Relaxed surfaces of NFO2 (C2/c)

Miller indices refer to the conventional cell with roughly a = 8.2 Å, b = 4.8 Å, c = 5.8 Å, beta = 119.0°. A slab's termination, or an adsorbate's site, needn't be the most stable one. Unless it was free, the lattice is the bulk crystal's, which may come from another functional.

A (100) slab (6 F, 6 N and 12 O atoms), relaxed in r2SCAN+rVV10:
24
Lattice="4.7497 0 0 0 5.6881 0 0 0 22.3759" pbc="T T F"
O 3.141 1.821 6.366
O 1.608 4.665 6.366
N 3.512 1.394 7.391
N 1.238 4.238 7.391
F 0.279 1.418 7.48
F 4.471 4.262 7.48
O 3.039 0.953 8.367
O 1.711 3.797 8.367
O 0.683 0.178 10.212
O 4.067 3.022 10.212
F 2.126 2.533 11.188
N 3.642 2.533 11.188
N 1.107 5.377 11.188
F 2.623 5.377 11.188
O 4.067 2.043 12.164
O 0.683 4.888 12.164
O 1.711 1.268 14.009
O 3.039 4.112 14.009
F 4.471 0.803 14.896
F 0.279 3.647 14.896
N 1.238 0.827 14.984
N 3.512 3.671 14.984
O 1.608 0.4 16.01
O 3.141 3.244 16.01

A (100) slab (6 F, 6 N and 12 O atoms), relaxed in r2SCAN+rVV10 with the first 12 atoms held:
24
Lattice="4.7497 0 0 0 5.6881 0 0 0 24.1778" pbc="T T F"
F 2.142 2.533 10.213
N 3.657 2.533 10.213
N 1.093 5.377 10.213
F 2.608 5.377 10.213
O 4.082 2.043 11.188
O 0.668 4.887 11.188
O 1.707 1.289 12.99
O 3.043 4.133 12.99
N 1.282 0.799 13.965
F 4.517 0.799 13.965
F 0.233 3.643 13.965
N 3.468 3.643 13.965
F 1.145 0.313 6.279
N 2.461 0.173 6.99
O 2.764 4.736 7.117
O 2.908 1.22 7.274
O 0.668 0.169 9.232
O 4.081 3.026 9.241
O 1.706 0.318 14.946
O 3.043 3.149 14.937
O 4.216 4.956 16.904
O 4.36 1.44 17.06
N 4.664 0.315 17.188
F 1.23 0.175 17.899

A (20-1) slab (6 F, 6 N and 12 O atoms), relaxed in r2SCAN+rVV10:
24
Lattice="4.7497 0 0 -2.3749 5.4517 0 0 0 24.7972" pbc="T T F"
O -1.076 3.762 6.59
N -1.331 4.296 7.598
F 1.943 4.624 7.69
O 0.584 1.961 8.29
O -0.76 4.647 8.561
F 2.554 2.234 9.292
N 1.033 2.27 9.325
O 0.64 2.6 10.377
O 1.609 5.395 10.483
N 3.612 0.307 11.531
F 2.1 0.404 11.576
O 3.037 3.358 12.241
O 4.087 0.618 12.556
F 0.275 3.573 13.221
N -1.238 3.67 13.266
O -1.609 4.033 14.315
O 1.735 1.377 14.421
F -0.179 1.743 15.505
N 1.342 1.707 15.472
O 0.76 4.781 16.236
O 1.791 2.016 16.508
F -1.943 4.805 17.107
N 1.331 5.133 17.199
O 3.451 0.215 18.208

A (001) slab (6 F, 6 N and 12 O atoms), relaxed in r2SCAN+rVV10:
24
Lattice="4.7497 0 0 -2.3749 4.1336 0 0 0 25.9002" pbc="T T F"
F -0.706 1.716 6.35
O 1.223 0.59 6.443
N 0.825 1.689 6.454
O 1.256 2.774 6.517
O 3.02 0.664 9.025
F 0.242 1.716 9.094
N 3.456 1.747 9.067
O 3.062 2.847 9.095
O 1.715 1.878 11.627
F -0.227 2.964 11.663
N 1.286 2.968 11.658
O 1.709 4.06 11.686
N 1.089 0.054 14.242
F 2.602 0.058 14.238
O -1.709 3.096 14.214
O 0.66 1.144 14.273
O 4.062 0.175 16.805
F 2.133 1.306 16.806
N 3.668 1.275 16.833
O -0.646 2.358 16.875
O 1.119 0.248 19.383
N 1.549 1.333 19.447
O 1.151 2.432 19.457
F 3.081 1.306 19.55

A (201) slab (10 F, 10 N and 20 O atoms), relaxed in r2SCAN+rVV10:
40
Lattice="4.7497 0 0 2.3749 8.3163 0 0 0 25.769" pbc="T T F"
O 5.359 5.449 6.396
F 2.576 4.568 6.95
N 5.812 4.582 7.042
O 3.923 7.934 7.627
O 5.419 3.723 7.732
N 3.547 7.077 8.33
F 2.028 7.053 8.4
O 3.101 2.096 8.931
O 4.013 6.233 8.993
N 3.476 1.25 9.648
F 4.993 1.233 9.732
O 3.007 0.412 10.318
O 1.687 4.716 10.3
N 1.267 3.829 10.939
F 4.501 3.815 10.93
O 1.697 2.95 11.583
O 3.044 7.211 11.604
N 3.467 6.332 12.254
F 4.982 6.333 12.261
O 4.085 1.458 12.869
O 3.039 5.454 12.9
F 2.143 0.579 13.508
N 3.658 0.579 13.515
O 5.428 3.962 14.186
O 6.455 8.018 14.165
N 1.108 3.083 14.83
F 2.623 3.097 14.839
O 0.688 2.196 15.469
O 4.118 6.5 15.451
F 2.132 5.679 16.037
N 3.648 5.662 16.121
O 3.111 0.679 16.776
O 4.024 4.816 16.838
F 2.722 8.175 17.369
N 5.953 8.151 17.439
O 1.705 3.189 18.037
O 5.577 7.294 18.142
N 1.312 2.33 18.727
F 4.548 2.344 18.819
O 1.766 1.463 19.373
